Relaxed point defects in Ag2HgGeSe4 (I-4)

Each is one defect in a periodic cell, named by the atoms that it adds and removes. Nearby atoms may have rearranged, and its site needn't be the most stable one. Unless it was free, the lattice is the bulk crystal's, which may come from another functional.

Se in place of one Ag atom (Ag11Ge6Hg6Se25, charge +1), loosely relaxed in r2SCAN+rVV10:
48
Lattice="3.0144 -9.0432 -5.757 3.0144 9.0432 -5.757 9.0432 -3.0144 5.757" pbc="T T T"
Ag 6.328 -0.148 -11.227
Se 5.242 2.802 -8.925
Ag 5.82 -3.057 -8.751
Se 7.602 -1.46 -7.5
Se 4.208 1.425 -7.339
Se 4.337 -4.564 -7.198
Hg 11.96 -0.743 -6.086
Ag 9.01 -2.947 -5.904
Hg 6.105 -5.915 -5.708
Ag 3.043 3.18 -5.678
Hg 6.547 -0.037 -5.623
Ag 2.916 -3.292 -5.349
Se 4.744 -1.607 -4.376
Se 13.329 -4.355 -4.333
Se 7.543 1.944 -4.333
Se 7.611 -4.345 -4.184
Se 4.666 4.54 -4.224
Se 4.77 -7.597 -4.091
Se 10.471 -1.654 -4.136
Ge 6.137 -9.091 -2.917
Ge 11.887 -3.14 -2.919
Ge 6.164 -2.908 -2.947
Ag 3.09 -0.081 -2.949
Ag 9.008 0.259 -2.908
Ge 5.997 3.089 -2.894
Ge 11.974 3.162 -2.725
Ag 8.935 -6.011 -2.562
Se 4.716 -4.428 -1.898
Se 7.472 -1.456 -1.582
Se 4.632 1.648 -1.599
Se 7.428 4.453 -1.559
Se 1.488 -1.614 -1.496
Se 7.429 -7.843 -1.358
Se 10.627 1.705 -1.424
Se 10.761 -4.491 -1.327
Ag 6.198 -5.777 -0.283
Hg 3.292 -3.19 -0.128
Hg 9.054 -2.874 -0.026
Ag 6.031 0.093 -0.045
Hg 8.764 2.896 0.095
Se 9.924 -7.502 1.501
Se 7.657 -4.591 1.515
Se 4.519 -1.4 1.483
Se 10.529 -1.317 1.557
Se 7.496 1.33 1.745
Ag 6.083 -2.95 2.915
Ge 9.096 0.007 2.915
Se 7.991 -1.649 4.245

Ag in place of one Se atom (Ag13Ge6Hg6Se23, charge +1), loosely relaxed in r2SCAN+rVV10:
48
Lattice="3.0144 -9.0432 -5.757 3.0144 9.0432 -5.757 9.0432 -3.0144 5.757" pbc="T T T"
Ag 6.006 0.135 -11.276
Ag 6.013 -3.404 -8.664
Ge 8.912 -0.023 -8.586
Ag 5.99 2.902 -8.564
Se 7.554 -1.575 -7.397
Se 4.276 1.424 -7.196
Se 4.313 -4.708 -7.121
Hg 6.381 -6.01 -5.977
Ag 3.056 -2.794 -5.787
Hg 6.106 0.008 -5.826
Ag 8.945 -2.936 -5.688
Hg 5.954 6.141 -5.691
Ag 8.113 1.647 -4.676
Se 10.852 -1.756 -4.353
Se 4.698 4.221 -4.358
Se 4.736 -7.533 -4.202
Se 4.685 -1.553 -4.217
Se 7.529 -4.465 -4.108
Se 13.531 -4.51 -4.132
Ge 6.259 2.731 -3.222
Ge 6.059 -2.983 -2.914
Ag 2.828 -0.064 -2.889
Ge 11.938 3.074 -2.874
Ge 12.092 -3.118 -2.824
Ag 9.327 -0.336 -2.844
Ag 8.813 5.975 -2.811
Ag 8.697 -6.347 -2.5
Se 4.738 1.464 -1.779
Se 10.387 1.736 -1.67
Se 10.655 -10.579 -1.587
Se 10.562 -4.463 -1.58
Se 4.596 -4.307 -1.59
Se 7.381 -1.496 -1.572
Se 7.137 4.355 -1.634
Se 1.209 -1.554 -1.46
Se 7.124 -8.019 -1.01
Ag 6.556 -5.594 -0.592
Ag 11.854 0.251 -0.178
Hg 9.088 -2.879 -0.02
Ag 6.026 0.129 0.047
Hg 8.758 3.277 0.099
Hg 9.602 -9.094 0.234
Se 7.573 -4.53 1.528
Se 10.471 -1.245 1.532
Se 4.409 -1.269 1.59
Se 10.577 -7.21 1.678
Se 7.518 1.439 1.723
Ge 9 -0.003 2.924

Ag in place of one Se atom (Ag13Ge6Hg6Se23, charge -1), loosely relaxed in r2SCAN+rVV10:
48
Lattice="3.0144 -9.0432 -5.757 3.0144 9.0432 -5.757 9.0432 -3.0144 5.757" pbc="T T T"
Ge 9.003 -0.153 -8.756
Ag 6.109 -3.386 -8.584
Ag 6.001 2.741 -8.453
Se 7.415 -1.315 -7.468
Se 4.12 -4.525 -7.212
Se 4.364 1.257 -7.032
Hg 5.952 -5.909 -5.863
Ag 14.991 -3.047 -5.733
Ag 8.594 -2.704 -5.684
Hg 5.744 5.983 -5.731
Hg 7.139 0.875 -5.617
Ag 2.984 -2.696 -5.409
Se 5.062 -1.481 -4.491
Se 4.637 -7.701 -4.287
Se 10.758 -1.821 -4.314
Se 4.59 4.132 -4.32
Se 7.448 -4.471 -4.148
Se 13.558 -4.484 -4.057
Ag 8.548 2.01 -3.539
Ag 3.21 -0.281 -3.069
Ag 9.224 -6.145 -3.008
Ge 5.999 -3.001 -2.961
Ge 11.997 2.963 -2.954
Ge 6.208 2.894 -2.858
Ge 12.139 -3.04 -2.768
Ag 8.97 5.855 -2.849
Ag 9.461 -0.48 -2.534
Se 7.472 -7.767 -1.746
Se 1.284 -1.574 -1.664
Se 10.619 -10.532 -1.612
Se 4.527 -4.333 -1.634
Se 4.474 1.66 -1.637
Se 10.413 1.807 -1.559
Se 10.636 -4.459 -1.528
Se 7.299 -1.541 -1.524
Se 7.087 4.718 -1.379
Ag 6.008 -6.084 -0.399
Ag 11.776 -0.005 -0.213
Ag 5.767 0.096 -0.075
Hg 9.054 -9.028 -0.016
Hg 8.988 -2.93 -0.024
Hg 8.676 3.496 0.216
Se 7.696 1.22 1.332
Se 7.521 -4.79 1.39
Se 4.396 -1.521 1.438
Se 10.49 -7.47 1.599
Se 10.495 -1.444 1.606
Ge 9.023 -0.05 2.87

Hg in place of one Se atom (Ag12Ge6Hg7Se23, charge +2), relaxed in r2SCAN+rVV10:
48
Lattice="3.0144 -9.0432 -5.757 3.0144 9.0432 -5.757 9.0432 -3.0144 5.757" pbc="T T T"
Ag 5.995 -3.015 -8.657
Ag 6.024 3.029 -8.609
Se 4.351 -4.58 -7.312
Se 7.783 -1.538 -7.342
Se 4.402 1.411 -7.272
Hg 5.915 -0.34 -6.012
Hg 5.864 -5.963 -5.672
Ag 3.034 -2.941 -5.749
Ag 9.073 -3.003 -5.613
Se 10.753 -1.634 -4.255
Hg 7.624 1.547 -4.301
Se 4.579 4.396 -4.258
Se 4.556 -7.702 -4.189
Se 7.435 -4.407 -4.199
Se 13.487 -4.378 -4.237
Se 4.606 -1.602 -4.151
Ge 6.041 -9.052 -2.917
Ge 6.052 -3.007 -2.866
Ge 12.074 -3.045 -2.857
Ag 8.98 6.007 -2.873
Ag 9.016 -6.068 -2.845
Ag 3.008 0.069 -2.822
Ge 5.917 3.12 -2.797
Ag 9.255 -0.217 -2.702
Se 10.703 -10.512 -1.608
Se 1.359 -1.595 -1.573
Se 7.448 -7.749 -1.512
Se 4.65 -4.41 -1.525
Se 10.655 -4.43 -1.548
Se 7.378 -1.542 -1.524
Se 10.634 1.641 -1.543
Se 4.599 1.688 -1.491
Se 7.343 4.473 -1.507
Ag 6.3 -5.909 -0.24
Hg 9.254 -9.06 0
Hg 2.986 -2.964 -0.011
Hg 9.052 -2.983 0.01
Ag 12.022 0.003 -0.035
Ag 5.969 0.055 -0.036
Hg 8.977 3.03 0.05
Se 4.442 -1.363 1.51
Se 10.467 -1.353 1.538
Se 7.587 1.357 1.539
Se 10.502 -7.358 1.55
Se 7.592 -4.639 1.554
Ge 9.028 -6.032 2.856
Ge 9.032 0.001 2.853
Ag 9.051 -3.026 5.723

Hg in place of one Se atom (Ag12Ge6Hg7Se23, charge -2), loosely relaxed in r2SCAN+rVV10:
48
Lattice="3.0144 -9.0432 -5.757 3.0144 9.0432 -5.757 9.0432 -3.0144 5.757" pbc="T T T"
Ge 8.928 -0.078 -8.694
Ag 5.89 2.877 -8.543
Ag 6.273 -3.14 -8.295
Se 4.142 -4.483 -7.223
Se 7.374 -1.009 -7.208
Se 4.277 1.182 -7.231
Ag 8.537 -2.944 -6.063
Hg 5.891 -5.961 -5.867
Hg 6.647 1.821 -5.834
Ag 14.929 -3.104 -5.722
Hg 5.675 5.921 -5.674
Hg 11.825 -0.05 -5.646
Ag 3.009 -2.696 -5.364
Se 5.099 -1.436 -4.54
Se 4.545 -7.683 -4.276
Se 10.535 -1.975 -4.346
Se 7.428 -4.462 -4.226
Se 13.504 -4.595 -4.099
Hg 8.938 1.247 -4.119
Se 4.5 4.227 -4.113
Ag 9.191 -6.15 -3.109
Ge 6.051 -2.935 -3.002
Ag 3.281 -0.318 -3.041
Ge 6.184 2.676 -3.013
Ge 12.01 -3.176 -2.884
Ge 12.022 3.007 -2.852
Ag 9.023 5.972 -2.779
Ag 9.86 -0.544 -2.177
Se 7.485 -7.716 -1.766
Se 4.552 -4.246 -1.685
Se 1.375 -1.528 -1.631
Se 7.389 -1.52 -1.555
Se 4.462 1.597 -1.573
Se 7.171 4.524 -1.57
Se 10.605 -10.436 -1.493
Se 10.573 -4.573 -1.517
Se 10.691 1.851 -1.26
Ag 6.232 -5.824 -0.481
Ag 5.727 -0.068 -0.074
Ag 11.962 -0.119 -0.086
Hg 9.043 -2.94 -0.013
Hg 8.67 3.368 0.123
Se 7.659 1.146 1.318
Se 7.579 -4.68 1.512
Se 4.291 -1.524 1.535
Se 10.395 -7.433 1.558
Se 10.494 -1.459 1.677
Ge 9.016 -0.028 2.904

Hg in place of one Se atom (Ag12Ge6Hg7Se23, charge -4), loosely relaxed in r2SCAN+rVV10:
48
Lattice="3.0144 -9.0432 -5.757 3.0144 9.0432 -5.757 9.0432 -3.0144 5.757" pbc="T T T"
Ge 8.936 -0.095 -8.681
Ag 5.815 2.894 -8.586
Ag 6.154 -3.08 -8.218
Se 4.378 1.084 -7.282
Se 4.044 -4.501 -7.126
Se 7.482 -1.056 -7.106
Ag 8.734 -3.089 -6.196
Hg 6.833 2.037 -5.875
Hg 5.848 -5.957 -5.835
Hg 5.532 5.887 -5.74
Hg 12.062 -0.042 -5.56
Ag 3.467 2.339 -5.182
Se 4.835 -1.4 -4.754
Se 10.622 -1.988 -4.405
Se 4.525 -7.726 -4.254
Se 7.378 -4.342 -4.293
Se 13.483 -4.667 -4.117
Hg 9.221 1.643 -4.143
Se 4.661 4.269 -3.872
Ge 5.895 -2.8 -3.201
Ag 3.245 -0.225 -3.009
Ag 9.008 -5.99 -2.871
Ge 12.022 -3.226 -2.907
Ge 6.286 2.622 -2.907
Ag 9.011 5.82 -2.916
Ge 11.572 2.927 -2.77
Ag 9.824 -0.482 -2.385
Se 7.173 -1.062 -2.083
Se 4.522 -4.156 -1.83
Se 7.454 -7.778 -1.681
Se 1.332 -1.623 -1.683
Se 10.558 -10.553 -1.47
Se 10.425 -4.287 -1.503
Se 4.511 1.597 -1.456
Se 7.473 4.261 -1.415
Se 11.076 1.18 -0.896
Ag 6.415 -5.589 -0.734
Hg 8.61 -2.329 -0.28
Hg 9.133 2.697 -0.11
Ag 11.969 5.807 0.022
Ag 5.785 -0.15 0.071
Ag 11.718 -5.653 0.336
Se 7.621 -4.266 1.113
Se 4.241 -1.592 1.559
Se 7.505 1.229 1.566
Se 10.318 -7.373 1.669
Se 10.287 -1.541 1.745
Ge 8.928 -0.049 2.991

Hg in place of one Se atom (Ag12Ge6Hg7Se23, charge +1, atomic moments summing to 0.7 μB), relaxed in r2SCAN+rVV10:
48
Lattice="3.0144 -9.0432 -5.757 3.0144 9.0432 -5.757 9.0432 -3.0144 5.757" pbc="T T T"
Ag 5.979 -3.092 -8.659
Ag 6.003 3.02 -8.545
Se 7.783 -1.583 -7.399
Se 4.306 -4.574 -7.269
Se 4.385 1.392 -7.211
Hg 6.005 -0.329 -5.997
Hg 5.889 -6.001 -5.707
Ag 2.996 -2.908 -5.718
Hg 5.928 6.045 -5.715
Ag 9.023 -2.977 -5.574
Hg 7.737 1.421 -4.434
Se 4.557 -7.69 -4.156
Se 7.406 -4.409 -4.184
Se 13.502 -4.391 -4.206
Se 4.615 -1.586 -4.16
Se 10.771 -1.649 -4.239
Se 4.579 4.357 -4.237
Ge 6.048 -9.072 -2.928
Ag 9.04 -6.055 -2.873
Ge 6.032 -3.004 -2.861
Ge 6.064 3.014 -2.885
Ag 8.967 6.018 -2.857
Ge 12.097 -3.045 -2.842
Ag 3.013 0.082 -2.807
Ag 9.28 -0.244 -2.671
Se 10.718 -10.52 -1.607
Se 7.485 -7.766 -1.556
Se 1.36 -1.592 -1.582
Se 4.638 -4.388 -1.5
Se 10.642 -4.41 -1.544
Se 7.349 -1.523 -1.521
Se 4.587 1.718 -1.507
Se 10.593 1.683 -1.544
Se 7.307 4.537 -1.49
Ag 6.343 -5.902 -0.296
Ag 11.991 0.065 -0.053
Hg 9.25 -9.076 0.003
Hg 9.03 -2.946 0.01
Ag 0.024 -0.018 -0.007
Ag 5.935 0.101 -0.042
Hg 8.917 3.133 0.027
Se 7.587 -4.635 1.543
Se 4.44 -1.371 1.481
Se 10.474 -1.337 1.539
Se 7.609 1.36 1.512
Se 10.495 -7.372 1.569
Ge 9.017 -6.027 2.855
Ge 9.033 0.013 2.857

Hg in place of one Se atom (Ag12Ge6Hg7Se23, charge -1, atomic moments summing to 0.7 μB), relaxed in r2SCAN+rVV10:
48
Lattice="3.0144 -9.0432 -5.757 3.0144 9.0432 -5.757 9.0432 -3.0144 5.757" pbc="T T T"
Ge 8.982 -0.064 -8.702
Ag 5.964 2.828 -8.448
Ag 6.143 -3.104 -8.346
Se 4.132 -4.503 -7.2
Se 7.453 -1.088 -7.226
Se 4.233 1.295 -7.135
Ag 8.579 -3.004 -6
Hg 5.929 -5.944 -5.878
Hg 6.68 1.374 -5.755
Ag 14.985 -3.056 -5.733
Hg 11.905 -0.06 -5.662
Hg 5.723 6.006 -5.699
Ag 3 -2.73 -5.365
Se 5.104 -1.489 -4.537
Se 4.586 -7.67 -4.261
Se 10.583 -1.937 -4.317
Se 7.46 -4.502 -4.18
Se 4.424 4.327 -4.203
Se 13.512 -4.531 -4.134
Hg 8.943 1.32 -4.025
Ag 3.282 -0.331 -3.071
Ge 6.031 2.735 -3.142
Ag 9.236 -6.16 -3.021
Ge 6.06 -2.977 -2.987
Ge 12.068 -3.129 -2.856
Ag 9.042 5.911 -2.81
Ag 9.8 -0.587 -2.173
Se 7.487 -7.712 -1.709
Se 1.358 -1.512 -1.659
Se 7.139 4.484 -1.655
Se 4.539 -4.273 -1.64
Se 4.454 1.594 -1.624
Se 10.604 -10.466 -1.53
Se 10.634 -4.519 -1.505
Se 7.349 -1.523 -1.541
Se 10.568 1.888 -1.398
Ag 6.137 -5.896 -0.43
Ag 5.732 -0.001 -0.067
Ag 11.806 0.023 -0.077
Hg 9.053 -2.906 -0.021
Hg 8.619 3.43 0.141
Se 7.67 1.179 1.325
Se 7.609 -4.695 1.444
Se 4.345 -1.506 1.536
Se 10.438 -7.472 1.588
Se 10.5 -1.449 1.678
Ge 9.032 -6.032 2.855
Ge 9.014 -0.03 2.898

Hg in place of one Ge atom (Ag12Ge5Hg7Se24, charge -2), loosely relaxed in r2SCAN+rVV10:
48
Lattice="3.0144 -9.0432 -5.757 3.0144 9.0432 -5.757 9.0432 -3.0144 5.757" pbc="T T T"
Ag 6.005 -3.122 -8.594
Ge 9.049 -0.09 -8.647
Ag 5.963 3.038 -8.51
Se 7.704 -1.514 -7.315
Se 4.377 -4.645 -7.193
Se 4.369 1.382 -7.193
Hg 6.058 -6.227 -5.767
Hg 6.209 0.035 -5.761
Ag 3.043 -9.033 -5.722
Hg 5.78 6.037 -5.741
Ag 9.035 -2.941 -5.56
Se 7.703 1.571 -4.386
Se 4.656 -1.63 -4.284
Se 4.416 4.409 -4.346
Se 7.368 -4.408 -4.235
Se 4.565 -7.689 -4.088
Se 13.562 -4.375 -4.117
Se 10.726 -1.583 -4.143
Ag 9.124 -5.995 -3.018
Ge 5.988 -3.023 -2.892
Ge 12.114 -3.005 -2.855
Ag 8.963 -0.092 -2.877
Ag 3.041 -0.045 -2.917
Hg 6.115 3.007 -2.862
Ge 11.982 3.016 -2.917
Se 7.497 -7.671 -1.691
Se 10.676 -4.41 -1.568
Se 1.288 -1.539 -1.648
Se 10.548 1.665 -1.617
Se 10.741 -10.442 -1.544
Se 4.598 -4.348 -1.51
Se 7.354 -1.625 -1.513
Se 4.587 1.385 -1.433
Se 7.49 4.685 -1.381
Ag 6.102 -6.038 -0.236
Ag 11.927 0.064 -0.15
Hg 9.047 -9.031 -0.037
Ag 12.02 -5.997 0.014
Hg 9.054 -2.984 0.023
Hg 9.04 3.214 -0.003
Ag 6.021 -0.066 0.139
Se 7.59 -4.676 1.443
Se 4.381 -1.491 1.538
Se 10.5 -1.353 1.531
Se 7.728 1.357 1.48
Se 10.442 -7.392 1.554
Ag 6.131 -3.016 2.916
Ge 9.097 0.021 2.882

Hg in place of one Ge atom (Ag12Ge5Hg7Se24, charge -1, atomic moments summing to 0.8 μB), loosely relaxed in r2SCAN+rVV10:
48
Lattice="3.0144 -9.0432 -5.757 3.0144 9.0432 -5.757 9.0432 -3.0144 5.757" pbc="T T T"
Ag 6.005 -3.104 -8.601
Ge 9.044 -0.083 -8.634
Ag 5.971 3.034 -8.518
Se 7.695 -1.512 -7.304
Se 4.39 -4.641 -7.197
Se 4.369 1.387 -7.195
Ag 3.03 -9.025 -5.741
Hg 6.035 -6.216 -5.731
Hg 6.194 0.035 -5.743
Hg 5.8 6.024 -5.745
Ag 9.041 -2.957 -5.59
Se 7.689 1.593 -4.372
Se 4.651 -1.625 -4.267
Se 4.416 4.401 -4.343
Se 7.382 -4.406 -4.232
Se 10.722 -1.591 -4.165
Se 4.554 -7.702 -4.087
Se 13.562 -4.365 -4.124
Ag 9.127 -6.008 -3.026
Ge 5.997 -3.025 -2.891
Ag 8.974 -0.081 -2.893
Ag 3.014 -0.035 -2.917
Ge 12.004 3.014 -2.928
Ge 12.104 -3.003 -2.849
Hg 6.1 3.009 -2.823
Se 7.495 -7.666 -1.686
Se 10.728 -10.445 -1.555
Se 10.672 -4.417 -1.573
Se 1.297 -1.553 -1.627
Se 10.561 1.659 -1.616
Se 4.61 -4.358 -1.506
Se 7.366 -1.605 -1.523
Se 4.558 1.391 -1.426
Se 7.519 4.671 -1.382
Ag 6.102 -6.044 -0.226
Ag 11.923 0.063 -0.143
Hg 9.054 -9.021 -0.036
Ag 12.032 -5.987 0.006
Hg 9.056 -2.993 0.018
Hg 9.058 3.186 0.024
Ag 6.011 -0.069 0.112
Se 10.461 -7.394 1.548
Se 7.592 -4.675 1.452
Se 4.378 -1.474 1.526
Se 10.499 -1.355 1.527
Se 7.725 1.342 1.473
Ag 6.105 -3.004 2.887
Ge 9.099 0.017 2.892

Ge in place of one Se atom (Ag12Ge7Hg6Se23, charge -2), loosely relaxed in r2SCAN+rVV10:
48
Lattice="3.0144 -9.0432 -5.757 3.0144 9.0432 -5.757 9.0432 -3.0144 5.757" pbc="T T T"
Ge 9.034 -0.07 -8.679
Ag 5.976 -3.095 -8.561
Ag 6.007 2.968 -8.581
Se 7.524 -1.31 -7.368
Se 4.376 1.314 -7.314
Se 4.284 -4.625 -7.229
Hg 6.098 -6.048 -5.823
Ag 8.816 -2.871 -5.807
Ag 3.126 2.954 -5.755
Ag 3.041 -9.047 -5.739
Hg 12.02 -0.018 -5.742
Hg 5.96 5.929 -5.701
Hg 6.302 0.499 -5.558
Se 4.697 -1.583 -4.383
Se 10.601 -1.696 -4.254
Se 4.653 -7.658 -4.232
Se 7.405 -4.364 -4.212
Se 13.491 -4.42 -4.217
Ge 7.913 1.682 -4.085
Se 4.603 4.352 -4.12
Ag 9.038 -6.029 -2.966
Ag 3.073 -0.095 -2.96
Ge 6.218 2.95 -2.96
Ge 5.908 -3.007 -2.932
Ge 12.04 -3.044 -2.921
Ag 9.069 -0.109 -2.792
Ge 12.067 2.983 -2.829
Ag 9.018 5.97 -2.844
Se 10.678 -10.486 -1.55
Se 7.44 -7.669 -1.629
Se 10.623 -4.424 -1.585
Se 4.645 1.62 -1.632
Se 4.649 -4.471 -1.512
Se 1.409 -1.603 -1.534
Se 7.319 -1.638 -1.528
Se 10.731 1.584 -1.438
Se 7.289 4.532 -1.445
Ag 6.082 -6.056 -0.073
Hg 8.999 3.107 -0.076
Ag 11.986 -5.95 0.042
Hg 8.989 -2.989 0.024
Ag 5.973 0.064 -0.04
Se 4.447 -1.413 1.498
Se 7.654 1.353 1.493
Se 10.453 -7.428 1.562
Se 7.639 -4.701 1.556
Se 10.486 -1.375 1.551
Ge 9.036 -0.019 2.867

Ge in place of one Se atom (Ag12Ge7Hg6Se23, charge -1, atomic moments summing to 0.6 μB), relaxed in r2SCAN+rVV10:
48
Lattice="3.0144 -9.0432 -5.757 3.0144 9.0432 -5.757 9.0432 -3.0144 5.757" pbc="T T T"
Ag 6.025 -0.012 -11.488
Ge 9.01 -0.068 -8.675
Ag 6.058 -3.139 -8.586
Ag 5.997 2.935 -8.599
Se 7.5 -1.298 -7.362
Se 4.306 -4.617 -7.26
Se 4.33 1.348 -7.278
Hg 6.065 -6.028 -5.817
Ag 8.776 -2.858 -5.794
Hg 12.054 -0.028 -5.752
Hg 5.95 5.987 -5.725
Hg 6.217 0.463 -5.522
Se 4.709 -1.651 -4.336
Se 10.634 -1.735 -4.292
Se 4.64 -7.664 -4.244
Se 7.437 -4.41 -4.191
Se 13.512 -4.432 -4.168
Se 4.635 4.312 -4.194
Ge 7.895 1.683 -4.126
Ag 9.076 -6.09 -2.933
Ge 12.048 -3.051 -2.895
Ge 5.979 -3.038 -2.91
Ag 3.105 -0.106 -2.929
Ge 6.184 2.938 -2.928
Ge 12.059 3.003 -2.872
Ag 9.171 -0.107 -2.824
Ag 8.987 5.958 -2.807
Se 10.681 -10.495 -1.56
Se 7.428 -7.696 -1.612
Se 10.631 -4.44 -1.565
Se 1.376 -1.592 -1.554
Se 7.341 -1.573 -1.564
Se 4.646 1.61 -1.601
Se 4.636 -4.456 -1.528
Se 10.67 1.655 -1.484
Se 7.249 4.535 -1.437
Ag 6.165 -6.001 -0.097
Ag 12.006 -5.971 0.039
Hg 9.029 -2.935 -0.03
Ag 5.951 0.038 -0.007
Ag 12.052 0.001 -0.018
Hg 8.974 3.179 -0.027
Se 7.654 -4.631 1.548
Se 4.432 -1.421 1.522
Se 7.672 1.331 1.47
Se 10.453 -7.426 1.56
Se 10.496 -1.394 1.57
Ge 9.04 -0.027 2.866

Ge in place of one Ag atom (Ag11Ge7Hg6Se24, charge +3), loosely relaxed in r2SCAN+rVV10:
48
Lattice="3.0144 -9.0432 -5.757 3.0144 9.0432 -5.757 9.0432 -3.0144 5.757" pbc="T T T"
Ag 5.938 -2.923 -8.797
Ge 8.956 -0.178 -8.619
Se 4.339 -4.498 -7.378
Se 4.506 1.53 -7.413
Se 7.543 -1.479 -7.273
Hg 6.311 -5.585 -6.12
Ag 8.928 -3.143 -5.811
Ag 3.025 -3.004 -5.669
Hg 5.997 0.097 -5.699
Ag 3.158 2.918 -5.665
Hg 11.495 0.439 -5.456
Hg 6.485 5.777 -5.45
Se 4.667 -7.795 -4.512
Se 13.466 -4.307 -4.531
Se 10.544 -1.693 -4.302
Se 4.575 -1.564 -4.194
Se 7.513 1.669 -4.227
Se 4.651 4.39 -4.163
Se 7.443 -4.411 -4.097
Ag 3.057 -6.082 -3.22
Ge 12.149 -2.832 -2.98
Ge 5.983 -2.964 -2.896
Ge 6.059 2.966 -2.881
Ag 9.126 -6.005 -2.78
Ag 8.984 -0.065 -2.846
Ge 11.856 3.109 -2.842
Ag 2.937 -0.106 -2.701
Ag 9.149 6.073 -2.589
Se 7.2 -7.525 -1.699
Se 4.526 -4.458 -1.728
Se 10.932 -4.428 -1.694
Se 7.353 -1.638 -1.478
Se 10.76 1.455 -1.529
Se 4.665 1.57 -1.543
Se 7.426 4.344 -1.478
Se 1.275 -1.609 -1.281
Se 10.811 -10.422 -1.223
Hg 9.135 -3.147 -0.224
Hg 8.738 2.446 -0.233
Ag 5.962 -5.855 -0.031
Ge 0.013 -0.011 -0.001
Ag 6.043 0.047 0.016
Se 7.565 -4.505 1.536
Se 10.539 -1.53 1.489
Se 10.346 -7.239 1.582
Se 4.579 -1.375 1.687
Se 7.608 1.185 1.754
Ge 9.239 -0.154 2.876

Ge in place of one Ag atom (Ag11Ge7Hg6Se24, charge +1), relaxed in r2SCAN+rVV10:
48
Lattice="3.0144 -9.0432 -5.757 3.0144 9.0432 -5.757 9.0432 -3.0144 5.757" pbc="T T T"
Ag 5.981 -3.047 -8.611
Ge 9.204 -0.15 -8.597
Se 4.58 1.511 -7.388
Se 7.709 -1.495 -7.312
Se 4.359 -4.63 -7.241
Ag 3.085 3.039 -5.882
Hg 6.131 -5.987 -5.818
Ag 2.991 -3.061 -5.688
Hg 6.218 0.01 -5.735
Hg 5.81 6.066 -5.726
Ag 3.066 -8.947 -5.638
Ag 9.017 -3.014 -5.649
Se 4.636 -1.621 -4.286
Se 4.853 -7.776 -4.186
Se 13.5 -4.377 -4.22
Se 10.663 -1.627 -4.176
Se 7.505 1.692 -4.175
Se 4.565 4.337 -4.177
Se 7.464 -4.44 -4.133
Ge 3.017 -6.054 -3.353
Ge 5.956 -3.062 -2.934
Ge 12.126 -2.981 -2.895
Ag 2.993 -0.003 -2.947
Ge 11.877 3.141 -2.852
Ag 9.002 -0.046 -2.823
Ge 6.031 3.004 -2.847
Ag 9.027 5.968 -2.848
Ag 9.111 -6.023 -2.742
Se 4.418 -4.501 -1.679
Se 1.294 -1.509 -1.563
Se 4.664 1.539 -1.564
Se 10.719 -10.508 -1.539
Se 7.43 -7.682 -1.487
Se 10.786 -4.354 -1.486
Se 7.299 -1.668 -1.542
Se 10.617 1.64 -1.515
Se 7.348 4.44 -1.477
Ag 5.924 -5.999 -0.144
Hg 9.101 -9.098 0.003
Hg 9.054 -2.962 -0.009
Ag 6.058 0.016 0.025
Hg 8.976 3.022 0.059
Se 7.52 -4.606 1.447
Se 4.501 -1.498 1.487
Se 10.494 -1.313 1.487
Se 10.29 -7.263 1.588
Se 7.613 1.36 1.606
Ge 9.059 -0.024 2.888

Ge in place of one Ag atom (Ag11Ge7Hg6Se24, charge +2, atomic moments summing to 0.7 μB), relaxed in r2SCAN+rVV10:
48
Lattice="3.0144 -9.0432 -5.757 3.0144 9.0432 -5.757 9.0432 -3.0144 5.757" pbc="T T T"
Ag 6.024 -2.949 -8.73
Ge 9.036 -0.082 -8.621
Se 4.365 -4.519 -7.349
Se 7.624 -1.425 -7.289
Se 4.422 1.445 -7.345
Hg 6.17 -5.806 -5.97
Ag 8.978 -3.079 -5.798
Ag 3.031 -2.995 -5.716
Hg 6.01 0.035 -5.727
Ag 3.068 2.944 -5.711
Hg 11.82 0.156 -5.58
Hg 6.241 5.9 -5.601
Se 4.694 -7.717 -4.376
Se 13.414 -4.398 -4.335
Se 7.441 -4.393 -4.165
Se 10.568 -1.702 -4.237
Se 4.585 -1.6 -4.195
Se 7.478 1.655 -4.233
Se 4.612 4.373 -4.205
Ag 3.044 -6.123 -3.043
Ge 6 -2.994 -2.891
Ge 12.061 -2.957 -2.887
Ag 9.002 -0.027 -2.87
Ge 6.042 2.986 -2.899
Ge 11.989 3.015 -2.88
Ag 9.068 -6.023 -2.836
Ag 2.951 -0.041 -2.784
Ag 9.161 6.048 -2.727
Se 7.328 -7.587 -1.582
Se 4.589 -4.462 -1.648
Se 10.752 -4.433 -1.569
Se 4.667 1.572 -1.558
Se 7.394 4.424 -1.552
Se 7.356 -1.602 -1.517
Se 10.734 1.507 -1.548
Se 10.713 -10.361 -1.391
Se 1.356 -1.65 -1.414
Hg 8.92 2.799 -0.168
Hg 9.042 -3.037 -0.075
Ag 5.986 -5.937 -0.014
Ag 6.022 0.022 0.019
Ge 12.041 6.015 0
Se 7.612 -4.624 1.544
Se 10.474 -1.432 1.531
Se 10.459 -7.352 1.558
Se 4.521 -1.386 1.619
Se 7.622 1.331 1.601
Ge 9.128 -0.016 2.855
